Relaxed point defects in CuInSi2O6 (C2/c)

Each is one defect in a periodic cell, named by the atoms that it adds and removes. Nearby atoms may have rearranged, and its site needn't be the most stable one. Unless it was free, the lattice is the bulk crystal's, which may come from another functional.

Si in place of one O atom (Cu8In8O47Si17, charge +2), loosely relaxed in r2SCAN:
80
Lattice="-9.8703 0 0.0576 -3.8053 0 10.0332 -1.9026 9.3729 5.0166" pbc="T T T"
Si -3.574 0.784 1.083
Si -6.591 0.391 1.513
O -2.123 0.695 1.823
O -6.727 1.996 1.869
O -4.697 0.205 2.242
O -2.375 4.473 2.677
O -9.859 2.456 3.108
O -4.89 4.01 3.296
Si -9.33 3.9 3.645
Cu -6.373 2.15 3.791
In -6.309 5.615 3.76
In -11.305 1.057 3.879
Si -3.36 3.966 3.878
Cu -2.068 6.83 3.939
O -7.806 3.976 4.251
O -2.864 2.527 4.413
O -7.557 7.19 4.463
O -10.308 4.341 4.886
O -8.335 0.344 5.14
O -3.329 5.06 5.127
Si -10.095 8.429 5.363
O -10.536 6.821 5.608
O -5.789 2.245 5.68
O -5.848 5.35 5.816
O -10.852 0.617 5.916
Si -5.335 0.782 6.207
Si -10.206 5.299 6.182
Cu -2.452 2.499 6.304
In -7.285 3.618 6.304
Cu -7.259 7.107 6.337
In -2.706 8.509 6.256
Si -9.275 0.762 6.382
Si -4.32 5.436 6.4
O -8.707 5.289 6.785
O -3.82 0.655 6.878
O -8.822 2.222 6.898
O -3.834 6.888 6.941
O -6.411 0.341 7.353
O -11.268 4.933 7.352
O -4.303 4.419 7.681
O -9.029 9.112 7.952
O -11.839 2.497 8.236
O -6.853 7.162 8.226
O -6.836 4.088 8.321
O -11.728 8.814 8.258
Si -11.301 3.963 8.689
Si -6.378 8.63 8.698
Cu -8.327 2.246 8.788
In -8.324 5.716 8.848
Si -5.319 4.033 8.91
Cu -13.189 6.918 8.887
Si -10.228 8.652 8.926
In -3.443 1.14 8.966
O -4.832 8.784 9.207
O -9.771 4.031 9.275
O -9.866 7.137 9.395
O -4.917 2.555 9.462
O -12.284 4.505 9.876
O -9.665 0.518 9.994
O -7.263 9.13 9.959
O -5.253 5.039 10.189
O -7.745 2.278 10.691
O -7.787 5.325 10.848
O -12.739 6.942 10.787
Cu -4.264 2.514 11.24
Si -12.238 5.456 11.209
Cu -9.337 7.164 11.241
In -9.274 3.633 11.303
In -4.352 8.354 11.331
Si -6.254 5.474 11.407
O -10.707 5.295 11.785
O -5.786 6.939 11.918
O -13.204 4.931 12.418
O -11.026 9.005 12.57
O -8.805 7.169 13.095
Si -8.323 8.625 13.573
O -13.418 8.547 13.71
Si -11.737 8.655 13.95
O -6.79 8.628 14.136
O -9.164 9.101 14.894

Si in place of one O atom (Cu8In8O47Si17, charge -2), loosely relaxed in r2SCAN:
80
Lattice="-9.8703 0 0.0576 -3.8053 0 10.0332 -1.9026 9.3729 5.0166" pbc="T T T"
O -6.323 0.134 0.162
O -8.893 0.236 0.725
Si -3.4 0.694 1.107
Si -7.385 0.507 1.369
O -1.899 0.575 1.725
Si -7.397 2.561 2.037
O -4.425 0.27 2.316
O -2.363 4.449 2.716
O -10.003 2.557 3.275
O -4.838 4.123 3.362
In -1.428 1.043 3.73
Si -9.414 4 3.688
Cu -1.445 6.869 3.717
In -6.352 5.641 3.786
Si -3.34 3.976 3.942
Cu -6.395 2.258 3.963
O -2.892 2.494 4.418
O -7.956 4.263 4.4
O -7.777 7.12 4.389
O -10.413 4.412 4.936
O -5.385 9.03 4.865
O -8.268 0.209 5.163
O -3.307 4.956 5.253
O -10.825 6.862 5.655
O -10.781 0.647 5.82
O -5.854 5.311 5.845
O -5.78 2.263 5.857
Si -5.358 0.754 6.21
Si -10.322 5.433 6.193
In -7.346 3.671 6.313
Cu -7.309 7.169 6.299
In -2.432 8.254 6.258
Si -9.245 0.697 6.378
Cu -12.221 2.534 6.352
Si -4.337 5.396 6.435
O -3.837 0.619 6.802
O -8.794 5.372 6.789
O -8.752 2.152 6.89
O -3.898 6.878 6.911
O -6.368 0.209 7.367
O -11.321 5.001 7.401
O -9.225 8.781 7.632
O -4.292 4.407 7.728
O -11.758 2.556 8.234
O -6.819 7.2 8.218
O -6.788 4.023 8.339
O -11.749 8.689 8.346
Si -11.234 4.024 8.713
Si -6.338 8.683 8.654
Cu -8.266 2.155 8.774
In -8.266 5.721 8.817
Cu -3.402 6.865 8.78
In -13.144 1.019 8.874
Si -5.263 3.894 8.941
Si -10.22 8.542 8.907
O -9.67 4.094 9.158
O -4.817 8.785 9.25
O -4.718 2.462 9.444
O -9.758 7.098 9.463
O -12.211 4.677 9.845
O -7.301 9.216 9.866
O -5.234 4.895 10.233
O -7.574 2.16 10.588
O -12.817 6.967 10.713
O -7.738 5.263 10.828
Cu -13.312 2.61 11.189
Si -12.253 5.54 11.248
In -9.11 3.53 11.261
Cu -9.24 7.137 11.329
In -4.334 8.385 11.271
Si -6.221 5.404 11.429
O -10.764 5.66 11.838
O -5.785 6.9 11.858
O -13.279 5.083 12.468
O -11.102 9.056 12.679
O -8.692 7.107 13.205
O -13.6 8.701 13.318
Si -8.217 8.569 13.668
Si -12.073 8.556 13.897
O -6.7 8.671 14.237

Si in place of one O atom (Cu8In8O47Si17, charge -4), loosely relaxed in r2SCAN:
80
Lattice="-9.8703 0 0.0576 -3.8053 0 10.0332 -1.9026 9.3729 5.0166" pbc="T T T"
Cu -9.58 1.782 1.033
Si -7.493 0.813 1.206
Si -3.432 0.829 1.2
O -6.754 2.247 1.742
O -1.927 0.687 1.814
O -4.404 0.153 2.334
O -2.467 4.661 2.672
O -7.452 0.194 2.862
O -9.788 2.344 2.991
O -4.972 4.209 3.262
Cu -6.373 2.121 3.642
Si -9.361 3.784 3.553
Si -3.447 4.082 3.825
In -6.488 5.745 3.835
In -11.316 1.168 3.938
O -3.001 2.58 4.21
O -7.88 4.025 4.199
O -10.405 3.895 4.841
O -7.128 7.46 4.873
O -3.405 4.971 5.203
O -10.502 6.349 5.194
O -8.237 0.507 5.312
O -5.953 2.172 5.54
O -5.911 5.195 5.817
O -10.748 0.776 6.017
Si -10.297 4.998 6.041
Si -5.356 0.771 6.092
Si -10.011 7.777 6.077
Cu -2.57 2.574 6.187
In -7.285 3.561 6.301
Si -4.423 5.369 6.435
O -3.835 0.946 6.548
In -2.516 8.316 6.485
Si -9.214 0.831 6.569
O -8.834 4.899 6.682
Cu -7.915 7.321 6.694
O -4.05 6.858 6.92
O -8.732 2.244 7.137
O -11.341 4.984 7.298
O -6.212 0.234 7.372
O -4.325 4.36 7.711
O -11.726 2.593 8.084
O -6.811 3.958 8.335
O -6.555 7.1 8.338
Si -11.312 4.022 8.644
In -8.442 5.928 8.675
Si -6.213 8.616 8.726
O -11.864 8.923 8.671
In -12.978 0.898 8.789
Cu -3.557 6.909 8.769
Si -5.304 3.829 8.947
Cu -8.204 2.3 9.009
Si -10.284 8.885 9.033
O -9.808 4.231 9.252
O -4.807 2.38 9.393
O -4.726 8.859 9.359
O -9.822 7.411 9.528
O -7.249 0.039 9.811
O -7.304 9.123 9.834
O -10.159 0.521 9.946
O -12.289 4.462 9.878
O -5.28 4.861 10.218
O -12.866 6.866 10.64
O -7.812 5.391 10.707
O -7.697 2.34 10.924
Si -12.328 5.455 11.188
In -9.256 3.797 11.255
Si -6.286 5.535 11.312
Cu -9.361 7.289 11.33
In -14.052 8.469 11.555
O -5.842 7.025 11.667
O -10.812 5.404 11.812
O -13.293 4.847 12.361
O -10.915 9.128 12.77
O -8.879 7.213 13.157
O -12.884 7.65 13.267
Cu -15.027 7.603 13.732
Si -8.278 8.621 13.688
Si -11.789 8.542 14.041
O -6.895 8.331 14.427

Si in place of one O atom (Cu8In8O47Si17, charge -1, atomic moments summing to 0.7 μB), loosely relaxed in r2SCAN:
80
Lattice="-9.8703 0 0.0576 -3.8053 0 10.0332 -1.9026 9.3729 5.0166" pbc="T T T"
O -6.355 0.107 0.194
O -8.954 0.248 0.738
Si -3.427 0.72 1.113
Si -7.445 0.433 1.381
O -1.922 0.596 1.721
Si -7.37 2.56 1.902
O -4.445 0.277 2.323
O -2.351 4.462 2.719
O -9.944 2.54 3.242
O -4.831 4.11 3.384
In -1.425 1.041 3.718
Cu -6.211 2.25 3.74
Si -9.389 3.988 3.697
In -6.348 5.672 3.812
Cu -11.286 6.892 3.796
Si -3.313 3.988 3.953
O -7.874 4.091 4.333
O -2.857 2.509 4.428
O -7.819 7.105 4.373
O -10.368 4.415 4.933
O -8.29 0.214 5.16
O -3.301 4.972 5.259
O -5.851 2.236 5.729
O -10.823 6.86 5.682
O -10.793 0.67 5.819
O -5.856 5.294 5.845
Si -5.388 0.756 6.174
Si -10.305 5.429 6.201
In -7.332 3.658 6.327
Cu -7.326 7.187 6.28
In -2.465 8.246 6.258
Si -9.257 0.706 6.385
Cu -12.211 2.526 6.375
Si -4.339 5.389 6.447
O -3.868 0.649 6.776
O -8.769 5.353 6.78
O -8.755 2.159 6.894
O -3.911 6.869 6.94
O -6.387 0.235 7.356
O -11.291 4.971 7.407
O -4.294 4.377 7.721
O -9.261 8.758 7.661
O -6.82 7.193 8.191
O -11.764 2.541 8.269
O -6.78 4.019 8.357
O -11.781 8.675 8.356
Si -6.338 8.669 8.647
Si -11.231 4.01 8.731
Cu -8.284 2.163 8.783
In -8.258 5.732 8.813
Cu -3.391 6.855 8.812
In -13.186 1 8.862
Si -10.259 8.516 8.932
Si -5.254 3.903 8.96
O -9.67 4.091 9.211
O -4.819 8.779 9.245
O -4.704 2.476 9.482
O -9.781 7.074 9.48
O -12.215 4.688 9.849
O -7.319 9.192 9.847
O -5.213 4.917 10.241
O -7.636 2.188 10.616
O -7.716 5.313 10.834
O -12.769 6.994 10.753
Cu -13.325 2.612 11.214
Si -12.222 5.553 11.25
In -9.069 3.649 11.293
Cu -9.253 7.156 11.337
In -4.33 8.403 11.264
Si -6.196 5.43 11.437
O -10.72 5.586 11.845
O -5.752 6.916 11.882
O -13.224 5.057 12.474
O -11.127 9.067 12.69
O -8.712 7.13 13.208
O -13.628 8.716 13.321
Si -8.242 8.599 13.662
Si -12.103 8.559 13.899
O -6.725 8.679 14.235
O -9.214 9.066 14.892

Si in place of one O atom (Cu8In8O47Si17, charge -3, atomic moments summing to 0.8 μB), loosely relaxed in r2SCAN:
80
Lattice="-9.8703 0 0.0576 -3.8053 0 10.0332 -1.9026 9.3729 5.0166" pbc="T T T"
Si -3.443 0.791 1.153
Cu -9.464 1.767 1.215
Si -7.398 0.788 1.256
O -1.933 0.678 1.77
O -6.67 2.221 1.804
O -4.438 0.174 2.304
O -2.45 4.692 2.69
O -7.399 0.205 2.932
O -9.788 2.369 3.036
O -4.942 4.156 3.266
Si -9.343 3.807 3.59
Cu -6.283 2.082 3.724
Si -3.42 4.095 3.844
In -6.472 5.664 3.813
In -11.318 1.176 3.891
O -2.964 2.594 4.247
O -7.847 3.968 4.221
O -3.159 8.124 4.426
O -7.483 7.313 4.626
O -10.394 3.962 4.85
O -3.406 4.991 5.212
O -10.415 6.432 5.211
O -8.229 0.478 5.325
O -5.839 2.146 5.668
O -5.92 5.26 5.822
O -10.786 0.764 5.978
Si -10.261 5.062 6.044
Si -5.297 0.698 6.161
Cu -2.531 2.555 6.182
Si -9.95 7.798 6.229
In -7.256 3.542 6.317
Si -4.42 5.406 6.435
Si -9.249 0.816 6.533
In -2.494 8.331 6.48
O -3.743 0.739 6.64
Cu -7.819 7.286 6.628
O -8.797 4.92 6.683
O -4.011 6.876 6.954
O -8.752 2.227 7.105
O -11.321 4.983 7.289
O -6.179 0.164 7.421
O -4.352 4.399 7.711
O -11.744 2.574 8.069
O -6.869 4.097 8.336
O -6.575 7.102 8.309
Si -11.295 4.006 8.623
In -8.413 5.898 8.666
Si -6.246 8.622 8.675
O -11.855 8.925 8.677
Cu -3.411 6.863 8.764
In -13.176 1.127 8.901
Si -5.363 3.917 8.935
Cu -8.24 2.259 8.953
Si -10.268 8.863 9.042
O -9.797 4.205 9.24
O -4.732 8.868 9.24
O -4.967 2.432 9.333
O -9.797 7.378 9.504
O -10.113 0.562 9.946
O -12.292 4.416 9.86
O -7.262 9.113 9.857
O -5.268 4.918 10.225
O -7.8 5.407 10.728
O -12.772 6.84 10.659
O -7.685 2.296 10.824
In -9.207 3.766 11.241
Si -12.285 5.395 11.174
Si -6.276 5.571 11.333
Cu -9.381 7.249 11.306
In -14.095 8.412 11.306
O -5.812 7.064 11.675
O -10.774 5.335 11.787
O -13.246 4.878 12.396
O -10.987 9.075 12.71
O -8.941 7.149 13.132
O -13.298 8.199 13.219
Si -8.312 8.518 13.699
Cu -15.081 7.833 13.863
Si -11.926 8.627 13.972
O -9.207 9.254 14.852

Si in place of one In atom (Cu8In7O48Si17, charge +1), loosely relaxed in r2SCAN:
80
Lattice="-9.8703 0 0.0576 -3.8053 0 10.0332 -1.9026 9.3729 5.0166" pbc="T T T"
O -8.928 0.662 0.781
Si -3.435 0.719 1.208
Si -7.389 0.718 1.356
O -1.896 0.663 1.784
O -6.811 2.143 1.87
O -4.294 0.19 2.504
O -2.352 4.718 2.723
O -9.859 2.481 3.196
O -4.857 4.064 3.264
Si -9.344 3.937 3.691
Cu -6.279 2.118 3.778
In -6.366 5.694 3.805
Cu -11.243 6.902 3.787
In -11.276 1.026 3.866
Si -3.324 4.05 3.868
O -7.804 3.976 4.265
O -2.789 2.586 4.357
O -7.882 7.101 4.401
O -10.316 4.417 4.913
O -5.356 9.098 4.923
O -8.372 0.262 5.172
O -3.358 4.995 5.195
O -5.758 2.13 5.688
O -10.762 6.903 5.691
O -5.881 5.308 5.821
O -10.926 0.392 5.902
Si -5.293 0.648 6.17
Si -10.274 5.439 6.186
Cu -2.385 2.629 6.271
In -7.315 3.558 6.296
Cu -7.314 7.167 6.299
In -2.38 8.311 6.27
Si -9.337 0.646 6.427
Si -4.354 5.44 6.411
O -3.705 0.396 6.698
O -8.747 5.307 6.777
O -8.871 2.127 6.909
O -3.866 6.902 6.912
O -6.257 0.265 7.426
O -11.271 4.993 7.4
O -4.313 4.415 7.682
O -9.273 9.097 7.674
O -11.84 2.584 8.241
O -6.746 7.103 8.196
O -6.824 3.975 8.328
O -11.778 8.672 8.353
In -3.354 1.025 8.734
Si -11.304 4.049 8.727
Cu -8.347 2.118 8.819
In -8.261 5.696 8.791
Cu -3.386 6.901 8.817
Si -6.267 8.526 8.778
Si -5.285 3.936 8.905
Si -10.23 8.612 8.908
O -9.77 4.064 9.33
O -4.77 2.482 9.401
O -9.709 7.17 9.414
O -4.792 8.591 9.594
O -12.277 4.716 9.872
O -7.33 9.022 9.909
O -10.334 0.187 10.094
O -5.227 4.968 10.176
O -7.817 2.144 10.728
O -7.698 5.462 10.824
O -12.921 7.085 10.908
Cu -4.285 2.494 11.288
In -9.218 3.679 11.314
Si -12.283 5.588 11.263
Cu -9.22 7.2 11.314
Si -4.28 8.344 11.286
Si -6.151 5.59 11.366
O -5.511 7.087 11.724
O -10.735 5.46 11.806
O -13.207 4.968 12.453
O -11.103 9.021 12.722
O -13.643 8.586 13.038
O -8.726 7.172 13.213
Si -8.205 8.613 13.722
Si -12.166 8.524 13.852
O -6.657 8.673 14.278

In in place of one O atom (Cu8In9O47Si16, charge +1), loosely relaxed in r2SCAN:
80
Lattice="-9.8703 0 0.0576 -3.8053 0 10.0332 -1.9026 9.3729 5.0166" pbc="T T T"
O -6.492 0.189 0.25
O -9.074 0.414 0.775
Si -3.502 0.786 1.141
Si -7.6 0.35 1.453
O -1.996 0.644 1.757
O -4.525 0.446 2.449
In -7.161 2.447 2.643
O -2.275 4.512 2.672
O -9.88 2.535 3.142
O -4.745 4.276 3.416
In -1.427 1.017 3.743
Si -9.466 4.025 3.663
Cu -1.455 6.942 3.746
Cu -4.914 2.136 3.775
In -6.333 5.791 3.812
Si -3.217 4.145 3.947
O -7.88 3.911 4.17
O -2.85 2.597 4.386
O -7.865 7.165 4.39
O -10.396 4.431 4.913
O -5.479 9.092 4.92
O -8.325 0.166 5.145
O -3.218 5.065 5.287
O -5.848 2.19 5.59
O -10.85 6.89 5.687
O -10.803 0.683 5.818
O -5.852 5.264 5.795
Si -5.435 0.729 6.167
Si -10.333 5.451 6.206
In -2.534 8.257 6.245
In -7.294 3.633 6.255
Cu -7.343 7.21 6.264
Si -9.258 0.717 6.385
Cu -12.233 2.531 6.366
Si -4.342 5.418 6.425
O -3.898 0.663 6.735
O -8.773 5.33 6.712
O -8.733 2.179 6.829
O -3.986 6.91 6.938
O -6.437 0.336 7.391
O -11.286 4.992 7.444
O -9.368 8.577 7.624
O -4.277 4.388 7.683
O -6.827 7.21 8.129
O -11.769 2.518 8.259
O -6.795 4.05 8.29
O -11.846 8.66 8.354
Cu -8.291 2.203 8.749
Si -11.231 3.978 8.731
Si -6.374 8.653 8.677
In -3.37 1.025 8.756
In -8.272 5.72 8.751
Cu -3.469 6.855 8.8
Si -5.276 3.945 8.898
Si -10.338 8.42 8.953
O -9.667 4.051 9.219
O -4.854 8.806 9.25
O -4.786 2.486 9.403
O -9.845 6.99 9.51
O -7.38 9.074 9.898
O -12.172 4.476 9.979
O -5.21 4.97 10.17
O -7.691 2.235 10.606
O -12.765 6.962 10.693
O -7.698 5.372 10.796
Cu -4.266 2.49 11.249
Si -12.219 5.541 11.224
In -9.091 3.772 11.297
Cu -9.236 7.176 11.33
In -4.313 8.413 11.261
Si -6.172 5.487 11.382
O -10.736 5.564 11.874
O -5.729 6.956 11.873
O -13.229 5.027 12.423
O -11.166 9.142 12.739
O -8.742 7.226 13.194
O -13.676 8.751 13.337
Si -8.303 8.688 13.693
Si -12.155 8.632 13.936
O -6.778 8.751 14.253

In in place of one O atom (Cu8In9O47Si16, charge +3), loosely relaxed in r2SCAN:
80
Lattice="-9.8703 0 0.0576 -3.8053 0 10.0332 -1.9026 9.3729 5.0166" pbc="T T T"
O -6.253 0.25 0.181
Si -3.407 0.743 1.066
In -8.838 1.618 1.493
Si -6.189 0.516 1.752
O -1.978 0.608 1.793
O -6.604 2.086 2.003
O -4.59 0.236 2.286
O -2.382 4.367 2.555
O -9.862 2.52 3.19
O -4.886 4.04 3.258
Si -9.369 4.017 3.702
Si -3.357 3.952 3.843
In -6.354 5.711 3.763
Cu -11.273 6.908 3.804
In -11.317 1.001 3.877
Cu -6.245 2.306 3.903
O -7.836 4.007 4.243
O -2.87 2.487 4.325
O -7.805 7.13 4.421
O -10.386 4.461 4.876
O -5.374 9.061 4.871
O -3.354 4.953 5.139
O -8.246 0.261 5.166
O -10.824 6.912 5.713
O -10.758 0.565 5.828
O -5.832 2.213 5.756
O -5.897 5.257 5.779
Si -5.342 0.739 6.198
Cu -2.41 2.509 6.224
Si -10.343 5.439 6.195
In -7.368 3.628 6.296
Cu -7.27 7.057 6.279
In -2.541 8.119 6.302
Si -9.225 0.689 6.416
Si -4.375 5.313 6.369
O -8.805 5.332 6.744
O -3.807 0.632 6.772
O -8.773 2.158 6.909
O -3.971 6.785 6.944
O -6.315 0.231 7.399
O -11.323 4.973 7.416
O -4.33 4.298 7.642
O -9.062 9.04 7.711
O -11.778 2.479 8.144
O -11.572 8.984 8.118
O -6.824 7.151 8.17
O -6.879 4.059 8.308
Si -11.279 3.922 8.671
Si -6.321 8.558 8.74
In -3.348 1.045 8.807
Cu -8.274 2.177 8.787
In -8.325 5.707 8.76
Cu -3.427 6.758 8.779
Si -5.348 3.925 8.863
Si -10.146 8.639 8.896
O -4.79 8.723 9.22
O -9.743 4.017 9.26
O -4.945 2.464 9.443
O -9.789 7.148 9.378
O -12.246 4.335 9.942
O -7.292 9.125 9.895
O -5.262 4.99 10.128
O -7.799 2.178 10.702
O -12.719 6.864 10.655
O -7.763 5.405 10.789
Si -12.216 5.416 11.176
In -9.168 3.791 11.26
Cu -9.259 7.211 11.285
Cu -5.034 2.873 11.398
Si -6.231 5.491 11.356
In -14.107 8.35 11.377
O -10.694 5.319 11.781
O -5.713 6.913 11.899
O -13.21 4.928 12.387
O -11.099 9.034 12.704
O -8.701 7.133 13.175
O -13.615 8.738 13.425
Si -8.194 8.578 13.675
Si -12.068 8.593 13.942
O -6.676 8.673 14.328

In in place of one O atom (Cu8In9O47Si16, charge -1), loosely relaxed in r2SCAN:
80
Lattice="-9.8703 0 0.0576 -3.8053 0 10.0332 -1.9026 9.3729 5.0166" pbc="T T T"
O -6.297 0.072 0.48
O -8.76 0.231 1.158
Si -3.407 0.749 1.206
O -1.869 0.676 1.793
Si -7.255 0.238 1.853
O -4.363 0.247 2.436
O -2.386 4.466 2.649
O -9.912 2.498 3.138
O -4.899 4.078 3.309
Cu -6.724 1.93 3.358
Si -9.364 3.949 3.612
In -6.311 5.729 3.786
In -11.238 0.998 3.899
Si -3.373 3.962 3.858
O -7.811 3.91 4.156
O -2.866 2.493 4.314
O -7.803 7.131 4.42
O -10.305 4.439 4.832
O -5.342 9.121 4.939
O -3.324 4.947 5.174
O -8.29 0.115 5.312
O -5.953 2.161 5.55
O -10.77 6.92 5.468
O -5.854 5.323 5.791
O -10.751 0.708 5.936
Si -10.241 5.522 6.05
Si -5.378 0.792 6.19
Cu -2.404 2.603 6.194
In -7.318 3.643 6.222
Cu -7.172 7.162 6.326
Si -4.321 5.429 6.372
In -12.206 8.238 6.377
Si -9.221 0.723 6.525
O -8.725 5.409 6.644
O -3.854 0.777 6.834
O -8.686 2.186 6.946
O -3.871 6.902 6.865
O -11.261 5.222 7.284
O -6.338 0.261 7.411
O -4.324 4.45 7.674
O -9.235 8.321 7.89
O -11.784 2.779 8.068
O -6.878 4.154 8.232
O -6.701 7.153 8.26
O -11.796 8.586 8.502
Si -11.213 4.21 8.556
In -8.31 5.812 8.744
Si -5.375 3.971 8.834
Cu -3.512 6.917 8.832
Si -6.258 8.63 8.753
Cu -8.23 2.266 8.872
In -13.14 1.211 9.012
O -9.667 4.18 9.056
O -5.075 2.446 9.22
Si -10.314 8.348 9.154
O -4.742 8.767 9.354
O -12.152 4.868 9.758
O -9.881 6.922 9.755
O -7.248 9.097 9.957
O -5.26 4.918 10.166
O -7.659 2.213 10.741
O -7.766 5.316 10.781
O -12.805 7.099 10.846
In -11.782 2.627 11.105
Cu -4.457 2.374 11.158
Si -12.199 5.668 11.206
In -9.24 3.64 11.26
Si -6.248 5.437 11.364
Cu -9.078 7.125 11.494
In -14.207 8.516 11.5
O -5.793 6.929 11.8
O -10.736 5.581 11.871
O -13.173 4.91 12.316
O -11.11 9.181 12.896
O -8.578 7.175 13.35
O -13.6 8.884 13.498
Cu -5.305 6.941 13.643
Si -8.148 8.68 13.755
Si -12.091 8.636 14.095
O -6.626 8.806 14.332

In in place of one O atom (Cu8In9O47Si16, charge -3), loosely relaxed in r2SCAN:
80
Lattice="-9.8703 0 0.0576 -3.8053 0 10.0332 -1.9026 9.3729 5.0166" pbc="T T T"
Si -3.346 0.651 1.228
O -8.705 0.273 1.26
Si -7.184 0.328 1.859
O -1.836 0.515 1.852
O -4.351 0.218 2.44
O -2.47 4.474 2.653
Cu -6.827 2.19 3.062
O -10.169 2.549 3.141
O -4.99 3.995 3.308
Si -9.373 3.926 3.519
In -6.337 5.639 3.738
Si -3.463 3.916 3.832
In -11.245 0.961 3.957
O -7.818 3.833 4.153
O -2.978 2.431 4.257
O -7.723 7.073 4.449
O -10.243 4.427 4.838
O -5.327 9.022 4.965
O -3.364 4.897 5.155
O -8.241 0.174 5.346
O -10.698 6.957 5.405
O -8.159 9.368 5.514
O -5.869 5.351 5.783
O -5.81 2.288 5.915
O -10.713 0.659 5.988
Si -10.2 5.557 6
Cu -2.441 2.629 6.082
In -7.356 3.653 6.235
Si -5.341 0.815 6.294
Si -4.335 5.432 6.35
Cu -7.097 7.141 6.391
In -12.126 8.239 6.386
Si -9.189 0.709 6.578
O -8.698 5.453 6.632
O -3.85 6.902 6.812
O -3.802 0.691 6.86
O -8.661 2.166 7.029
O -11.252 5.374 7.242
O -6.309 0.169 7.452
O -4.341 4.503 7.687
O -11.723 2.905 7.868
O -9.131 8.432 7.949
O -6.894 4.202 8.237
O -6.68 7.177 8.361
Si -11.218 4.296 8.471
O -11.736 8.606 8.537
In -8.316 5.855 8.747
Si -5.392 3.984 8.826
Cu -3.483 6.93 8.759
Si -6.274 8.677 8.809
In -13.005 1.272 8.937
Cu -8.083 2.238 8.921
O -9.686 4.256 8.969
O -5.105 2.458 9.189
Si -10.245 8.421 9.173
O -4.756 8.781 9.403
O -12.179 4.892 9.687
O -9.844 6.988 9.769
O -7.264 9.237 9.964
O -5.279 4.904 10.185
O -7.441 2.15 10.766
O -7.804 5.289 10.756
O -12.832 7.059 10.751
In -12.112 2.692 11.093
In -9.313 3.422 11.096
Cu -4.795 2.442 11.163
Si -12.263 5.619 11.199
Si -6.307 5.425 11.354
Cu -9.076 7.048 11.522
In -14.182 8.437 11.532
O -10.789 5.573 11.83
O -5.869 6.927 11.759
O -13.286 5.165 12.453
O -11.049 9.143 12.929
O -8.563 7.083 13.371
O -13.522 8.757 13.493
Cu -5.318 6.934 13.603
Si -8.116 8.58 13.787
Si -12.036 8.561 14.117
O -6.613 8.715 14.365

In in place of one O atom (Cu8In9O47Si16, charge +2, atomic moments summing to 0.7 μB), loosely relaxed in r2SCAN:
80
Lattice="-9.8703 0 0.0576 -3.8053 0 10.0332 -1.9026 9.3729 5.0166" pbc="T T T"
O -6.292 0.232 0.186
Si -3.432 0.711 1.06
In -8.707 2.111 1.291
Si -6.229 0.477 1.763
O -2.003 0.628 1.79
O -6.44 2.06 2.059
O -4.604 0.18 2.272
O -2.378 4.36 2.564
O -9.939 2.539 3.216
O -4.87 4.05 3.265
Si -9.396 4.008 3.702
In -6.378 5.662 3.768
Cu -11.273 6.893 3.797
In -11.283 1.002 3.875
Cu -6.128 2.291 3.941
Si -3.343 3.952 3.859
O -2.88 2.479 4.343
O -7.855 4.005 4.251
O -7.775 7.123 4.442
O -10.391 4.483 4.882
O -5.397 9.031 4.866
O -3.338 4.967 5.137
O -8.256 0.255 5.181
O -10.779 6.934 5.71
O -5.807 2.217 5.807
O -5.871 5.294 5.786
O -10.766 0.586 5.853
Si -5.343 0.726 6.227
Si -10.328 5.462 6.19
Cu -2.454 2.475 6.254
In -7.357 3.633 6.291
Cu -7.249 7.046 6.302
In -2.451 8.242 6.257
Si -9.231 0.698 6.427
Si -4.339 5.376 6.37
O -8.792 5.332 6.745
O -3.818 0.597 6.812
O -8.769 2.169 6.908
O -3.888 6.843 6.906
O -6.354 0.203 7.389
O -11.309 4.982 7.4
O -4.318 4.362 7.646
O -9.133 9.036 7.707
O -11.8 2.488 8.166
O -6.82 7.141 8.202
O -11.67 8.852 8.238
O -6.87 4.082 8.294
Si -11.284 3.933 8.65
Cu -8.262 2.176 8.777
Si -5.336 3.937 8.849
In -8.327 5.7 8.766
Cu -3.366 6.801 8.763
Si -6.318 8.557 8.75
In -13.224 0.924 8.948
Si -10.191 8.631 8.908
O -4.792 8.74 9.224
O -9.755 4.018 9.264
O -4.975 2.461 9.392
O -9.78 7.143 9.376
O -12.265 4.422 9.891
O -7.292 9.143 9.896
O -5.252 4.977 10.132
O -7.777 2.159 10.675
O -12.698 6.899 10.677
O -7.755 5.371 10.788
Si -12.22 5.442 11.181
In -9.141 3.761 11.259
Cu -9.325 7.181 11.264
Cu -5.123 2.764 11.378
Si -6.221 5.469 11.354
In -14.119 8.35 11.364
O -10.7 5.285 11.777
O -5.725 6.903 11.877
O -13.209 4.963 12.403
O -11.089 9.057 12.727
O -8.796 7.106 13.127
O -13.59 8.653 13.393
Si -8.255 8.527 13.649
Si -12.061 8.57 13.946
O -6.739 8.521 14.258
